Relaxed structures from a DFT study of Ta(NMe2)5 adsorbed on bare monoclinic HfO2(-111)

They can include metastable forms and reference structures, such as a clean host or a free molecule. Learned potentials proposed many of the starting structures, and made any amorphous part.

A slab (C10H30Hf36N5O72Ta), relaxed in r2SCAN+rVV10 with the first 36 atoms held:
154
Lattice="11.8704 0 0 -4.9449 11.0328 0 0 0 33" pbc="T T F"
O 7.925 3.174 5
O 2.319 6.852 5
O -3.286 10.529 5
O 10.59 0.415 5.448
O 4.985 4.093 5.448
O -0.62 7.771 5.448
O 4.385 0.5 5.553
O -1.22 4.177 5.553
O 5.045 7.855 5.553
O 8.164 0.628 5.949
Hf 9.442 2.306 5.904
O 2.559 4.306 5.949
Hf 3.837 5.984 5.904
O -3.046 7.983 5.949
Hf -1.768 9.662 5.904
O 1.771 1.988 6.135
O 8.036 5.665 6.135
O 2.431 9.343 6.135
Hf 3.791 2.556 6.16
Hf -1.815 6.234 6.16
Hf 4.451 9.911 6.16
Hf 6.25 0.095 6.445
Hf 0.579 0.316 6.425
Hf 0.645 3.773 6.445
Hf 6.844 3.994 6.425
Hf 6.91 7.45 6.445
Hf 1.239 7.671 6.425
O 5.826 2.099 6.943
O 0.221 5.776 6.943
O 6.486 9.454 6.943
O -0.571 2.208 7.154
O 5.695 5.886 7.154
O 0.089 9.564 7.154
O 8.513 3.061 7.492
O 2.908 6.738 7.492
O -2.697 10.416 7.492
O 3.742 2.886 8.123
O -1.874 6.586 8.133
O 4.397 10.247 8.13
O 6.639 0.178 8.502
O 1.028 3.858 8.494
O 7.306 7.535 8.503
O 0.222 0.255 8.735
O 6.497 3.944 8.731
O 0.89 7.638 8.738
Hf 5.497 2.023 9.026
Hf 6.154 9.37 9.028
Hf -0.145 5.724 9.059
O 4.217 0.433 9.213
O -1.399 4.104 9.169
O 4.875 7.786 9.18
Hf -0.286 2.245 9.256
Hf 5.991 5.926 9.27
Hf 0.364 9.61 9.325
Hf 8.543 3.54 9.5
Hf 2.937 7.212 9.475
Hf -2.67 10.89 9.493
O 9.646 1.666 9.579
O 4.046 5.356 9.573
O -1.568 9.039 9.602
Hf 8.379 0.086 9.733
Hf 2.766 3.766 9.709
Hf -2.8 7.41 9.79
O 1.759 1.838 10.016
O 8.025 5.51 10.06
O 2.431 9.191 10.053
O 1.63 5.613 10.243
O 7.219 1.915 10.281
O -3.984 9.271 10.287
O 4.528 2.894 10.62
O 5.162 10.215 10.642
O -1.109 6.536 10.663
O -0.258 2.763 11.254
O 6.019 6.431 11.276
O 0.428 10.081 11.355
O 8.831 3.554 11.611
O 3.236 7.274 11.615
O -2.386 10.965 11.638
O 2.409 3.7 11.772
O 3.081 11.031 11.833
O -3.188 7.351 11.89
Hf 2.101 9.084 12.236
Hf 1.388 1.808 12.281
Hf 7.607 1.994 12.333
Hf 7.7 5.454 12.338
Hf 1.995 5.676 12.281
Hf -3.618 9.371 12.311
O 0.191 0.134 12.542
O 0.872 7.477 12.473
Hf 4.48 3.26 12.569
O 6.493 3.781 12.608
Hf 5.116 10.593 12.603
O 0.122 5.151 12.847
Hf -1.135 6.949 12.81
O 5.721 1.439 12.93
Hf -1.185 3.497 12.855
Hf 5.098 7.155 12.866
O 6.358 8.85 12.902
Hf -0.651 10.903 12.962
O 3.899 5.246 13.146
O -1.726 9.001 13.12
O 9.476 1.598 13.223
O 3.256 1.764 13.209
O -2.346 5.303 13.331
O 3.908 9.056 13.317
O 0.329 2.593 13.754
O 6.592 6.258 13.777
O 0.96 9.753 13.905
H 1.84 6.742 14.484
H 2.76 10.923 14.713
H -3.036 10.038 14.794
H 1.897 0.769 14.986
H 3.543 7.041 14.953
N -0.731 7.231 15.082
H 0.474 5.458 15.237
H -2.849 6.858 15.2
N -1.132 10.903 15.221
C 2.522 6.865 15.328
C -2.599 10.871 15.35
H 5.218 1.442 15.517
H 3.524 1.953 15.532
H -2.367 8.537 15.49
H 7.491 1.404 15.633
H -1.211 5.246 15.647
C -2.079 7.506 15.644
C 7.662 0.317 15.709
C -0.366 5.945 15.717
C 4.216 1.161 15.832
Ta 0.539 9.224 15.778
H 2.564 5.922 15.889
N 2.1 7.989 16.113
H 8.645 0.192 16.184
H -2.947 10.747 16.382
N 1.672 10.717 16.495
H 4.056 8.607 16.614
H -2.086 7.32 16.724
H -0.143 6.072 16.781
H 4.21 1.12 16.927
C 3.139 8.246 17.101
H 3.396 7.319 17.631
N -0.308 8.98 17.609
H -1.619 10.623 17.69
C 6.639 0.251 17.829
H 6.458 1.334 17.789
H 2.819 8.977 17.837
H 0.928 7.351 18.155
C -1.384 9.719 18.238
H 7.625 0.118 18.297
H -2.298 9.112 18.318
H 0.941 10.824 18.462
C 0.14 7.973 18.567
H -0.694 7.323 18.864
H -1.107 10.01 19.261
H 0.511 8.454 19.485

A slab (C10H30Hf36N5O72Ta), relaxed in r2SCAN+rVV10 with the first 36 atoms held:
154
Lattice="11.8704 0 0 -4.9449 11.0328 0 0 0 33" pbc="T T F"
O 7.925 3.174 5
O 2.319 6.852 5
O -3.286 10.529 5
O 10.59 0.415 5.448
O 4.985 4.093 5.448
O -0.62 7.771 5.448
O 4.385 0.5 5.553
O -1.22 4.177 5.553
O 5.045 7.855 5.553
O 8.164 0.628 5.949
Hf 9.442 2.306 5.904
O 2.559 4.306 5.949
Hf 3.837 5.984 5.904
O -3.046 7.983 5.949
Hf -1.768 9.662 5.904
O 1.771 1.988 6.135
O 8.036 5.665 6.135
O 2.431 9.343 6.135
Hf 3.791 2.556 6.16
Hf -1.815 6.234 6.16
Hf 4.451 9.911 6.16
Hf 6.25 0.095 6.445
Hf 0.579 0.316 6.425
Hf 0.645 3.773 6.445
Hf 6.844 3.994 6.425
Hf 6.91 7.45 6.445
Hf 1.239 7.671 6.425
O 5.826 2.099 6.943
O 0.221 5.776 6.943
O 6.486 9.454 6.943
O -0.571 2.208 7.154
O 5.695 5.886 7.154
O 0.089 9.564 7.154
O 8.513 3.061 7.492
O 2.908 6.738 7.492
O -2.697 10.416 7.492
O 3.731 2.909 8.133
O -1.868 6.57 8.13
O 4.402 10.242 8.123
O 6.633 0.181 8.494
O 1.041 3.857 8.503
O 7.299 7.534 8.502
O 0.232 0.266 8.731
O 6.495 3.96 8.738
O 0.882 7.611 8.735
Hf -0.111 5.693 9.028
Hf 6.157 9.379 9.026
Hf 5.46 2.046 9.059
O 4.206 0.426 9.169
O -1.39 4.109 9.18
O 4.878 7.788 9.213
Hf -0.274 2.248 9.27
Hf 5.97 5.933 9.326
Hf 0.375 9.6 9.257
Hf 8.542 3.535 9.475
Hf 2.935 7.213 9.493
Hf -2.667 10.895 9.5
O 9.651 1.678 9.573
O 4.037 5.362 9.603
O -1.564 9.022 9.58
Hf 8.371 0.088 9.709
Hf -2.831 7.441 9.733
Hf 2.805 3.732 9.789
O 2.419 9.194 10.016
O 1.76 1.833 10.06
O 8.036 5.514 10.053
O 7.235 1.936 10.244
O 1.621 5.594 10.287
O -3.991 9.27 10.281
O -1.103 6.537 10.642
O 5.188 10.249 10.62
O 4.496 2.858 10.663
O -0.245 2.754 11.275
O 0.403 10.118 11.254
O 6.034 6.404 11.355
O 8.841 3.597 11.615
O 3.219 7.288 11.637
O -2.379 10.91 11.611
O 8.014 0.022 11.772
O -3.184 7.353 11.834
O 2.418 3.674 11.891
Hf 7.706 5.405 12.236
Hf 1.435 1.776 12.338
Hf 7.601 1.999 12.281
Hf 1.988 5.694 12.311
Hf 2.049 9.164 12.281
Hf -3.603 9.349 12.333
O 6.476 3.8 12.472
O 0.851 7.489 12.543
O 0.229 0.104 12.607
Hf -1.149 6.915 12.603
Hf 5.14 10.615 12.569
O 5.727 1.474 12.85
Hf 4.469 3.272 12.81
Hf -1.167 3.478 12.866
O 0.093 5.172 12.901
O 6.381 8.794 12.929
Hf -0.524 10.852 12.855
Hf 4.955 7.225 12.962
O 9.506 1.567 13.144
O 3.879 5.325 13.121
O -1.734 8.953 13.223
O 3.916 9.119 13.209
O 3.258 1.626 13.33
O -2.356 5.378 13.318
O 0.327 2.581 13.777
O 0.99 9.948 13.754
O 6.567 6.074 13.905
H 7.417 3.043 14.485
H 8.357 7.251 14.701
H 2.571 6.385 14.793
H 9.126 3.335 14.936
H 2.573 8.145 15.008
N 4.867 3.555 15.083
H 6.053 1.768 15.244
H 2.745 3.202 15.193
N 4.484 7.23 15.223
C 8.109 3.166 15.321
C 3.018 7.207 15.36
H 3.242 4.876 15.484
H 5.904 8.79 15.511
H 4.214 9.316 15.531
C 3.52 3.843 15.639
H 4.365 1.578 15.653
C 5.218 2.266 15.722
C 8.334 7.66 15.706
H -3.695 8.75 15.652
Ta 6.147 5.541 15.777
C 4.9 8.518 15.831
H 8.151 2.226 15.886
N 7.7 4.295 16.106
H -2.549 7.514 16.165
H 2.673 7.07 16.391
N 7.291 7.026 16.494
H 9.664 4.902 16.591
H 3.507 3.657 16.719
H 5.441 2.395 16.786
H 4.898 8.479 16.926
C 8.749 4.546 17.085
H 9.005 3.617 17.613
N 5.304 5.303 17.61
H 4.01 6.958 17.699
H 8.439 5.278 17.824
C 7.326 7.585 17.831
H 7.144 8.668 17.799
H 6.529 3.663 18.15
C 4.238 6.052 18.244
H 3.318 5.454 18.326
H 8.316 7.449 18.289
H 6.578 7.121 18.468
C 5.748 4.291 18.565
H 4.909 3.648 18.866
H 4.521 6.338 19.267
H 6.126 4.768 19.483

A slab (C10H30Hf36N5O72Ta), relaxed in r2SCAN+rVV10 with the first 36 atoms held:
154
Lattice="11.8704 0 0 -4.9449 11.0328 0 0 0 33" pbc="T T F"
O 7.925 3.174 5
O 2.319 6.852 5
O -3.286 10.529 5
O 10.59 0.415 5.448
O 4.985 4.093 5.448
O -0.62 7.771 5.448
O 4.385 0.5 5.553
O -1.22 4.177 5.553
O 5.045 7.855 5.553
O 8.164 0.628 5.949
Hf 9.442 2.306 5.904
O 2.559 4.306 5.949
Hf 3.837 5.984 5.904
O -3.046 7.983 5.949
Hf -1.768 9.662 5.904
O 1.771 1.988 6.135
O 8.036 5.665 6.135
O 2.431 9.343 6.135
Hf 3.791 2.556 6.16
Hf -1.815 6.234 6.16
Hf 4.451 9.911 6.16
Hf 6.25 0.095 6.445
Hf 0.579 0.316 6.425
Hf 0.645 3.773 6.445
Hf 6.844 3.994 6.425
Hf 6.91 7.45 6.445
Hf 1.239 7.671 6.425
O 5.826 2.099 6.943
O 0.221 5.776 6.943
O 6.486 9.454 6.943
O -0.571 2.208 7.154
O 5.695 5.886 7.154
O 0.089 9.564 7.154
O 8.513 3.061 7.492
O 2.908 6.738 7.492
O -2.697 10.416 7.492
O 3.733 2.89 8.13
O -1.869 6.554 8.127
O 4.396 10.249 8.129
O 6.638 0.181 8.498
O 1.031 3.856 8.505
O 7.295 7.537 8.492
O 0.228 0.275 8.741
O 6.49 3.936 8.732
O 0.885 7.617 8.729
Hf 5.486 2.023 9.024
Hf -0.11 5.7 9.032
Hf 6.146 9.382 9.029
O 4.218 0.429 9.199
O -1.379 4.102 9.24
O 4.87 7.787 9.19
Hf -0.292 2.25 9.339
Hf 5.978 5.915 9.26
Hf 0.375 9.595 9.275
Hf 8.546 3.533 9.503
Hf 2.932 7.214 9.502
Hf -2.672 10.894 9.487
O 9.638 1.67 9.584
O 4.037 5.347 9.574
O -1.57 9.031 9.565
Hf 8.374 0.069 9.743
Hf 2.764 3.762 9.743
Hf -2.838 7.439 9.725
O 8.033 5.51 10.026
O 2.417 9.188 10.039
O 1.77 1.837 10.059
O 7.224 1.921 10.276
O 1.612 5.595 10.287
O -3.983 9.287 10.262
O 4.511 2.88 10.627
O -1.076 6.587 10.622
O 5.177 10.237 10.634
O 6.018 6.415 11.251
O 0.386 10.053 11.293
O -0.26 2.641 11.382
O 8.838 3.583 11.647
O 3.198 7.242 11.621
O -2.392 10.939 11.621
O 2.412 3.673 11.836
O -3.179 7.37 11.794
O 3.065 11.008 11.825
Hf 1.424 1.735 12.303
Hf 7.612 1.994 12.311
Hf 7.665 5.466 12.3
Hf 2.071 9.124 12.347
Hf -3.595 9.352 12.316
Hf 2.002 5.663 12.352
Hf 4.48 3.226 12.584
O 6.486 3.787 12.578
Hf -1.138 6.909 12.584
Hf 5.132 10.557 12.611
O 0.235 0.095 12.668
O 0.877 7.445 12.657
O 0.068 5.105 12.832
Hf 5.08 7.142 12.84
O 6.369 8.806 12.781
O 5.709 1.468 12.855
Hf -0.521 10.826 12.888
Hf -1.285 3.518 13.026
O 9.502 1.566 13.095
O 3.954 5.268 13.12
O -2.361 5.412 13.247
O -1.732 8.943 13.208
O 3.275 1.701 13.288
O 3.932 9.015 13.318
O 6.598 6.273 13.753
O 0.993 9.945 13.784
O 0.385 2.512 13.933
H 2.239 3.984 14.433
H 10.003 0.459 14.705
H 1.842 5.732 14.738
H 8.04 3.303 14.92
H 5.997 9.959 15.029
C 2.134 4.754 15.198
H 3.359 0.208 15.276
N 10.139 3.484 15.303
H -3.322 10.824 15.349
H 8.831 1.796 15.454
H -1.011 5.47 15.549
C 5.498 10.844 15.469
C 8.827 2.875 15.575
H 3.128 4.944 15.626
H 9.097 5.321 15.604
C 2.442 0.266 15.892
H 4.124 2.3 15.896
C -1.832 4.841 15.888
Ta 0.287 2.492 16.019
H 4.654 10.445 16.053
N 2.138 1.644 16.213
N 1.148 4.363 16.158
N 11.338 0.602 16.268
H 8.492 3.102 16.593
H 0.781 6.378 16.648
C 3.357 2.266 16.69
H -2.286 10.703 16.789
H 3.178 3.278 17.042
H -1.787 4.787 16.981
C 1.02 5.423 17.139
H 7.141 9.878 17.171
H 3.791 1.688 17.518
C 6.72 10.854 17.453
H 1.962 5.58 17.686
H 9.744 1.979 17.863
H 0.233 5.199 17.852
N -0.181 2.751 17.983
H 0.521 0.338 18.076
H 5.823 10.65 18.053
C 10.4 2.473 18.577
H 1.752 3.303 18.61
H 9.9 3.388 18.932
C 0.785 3.03 19.025
H 10.506 1.813 19.45
H 0.932 2.143 19.662
H 0.458 3.845 19.689
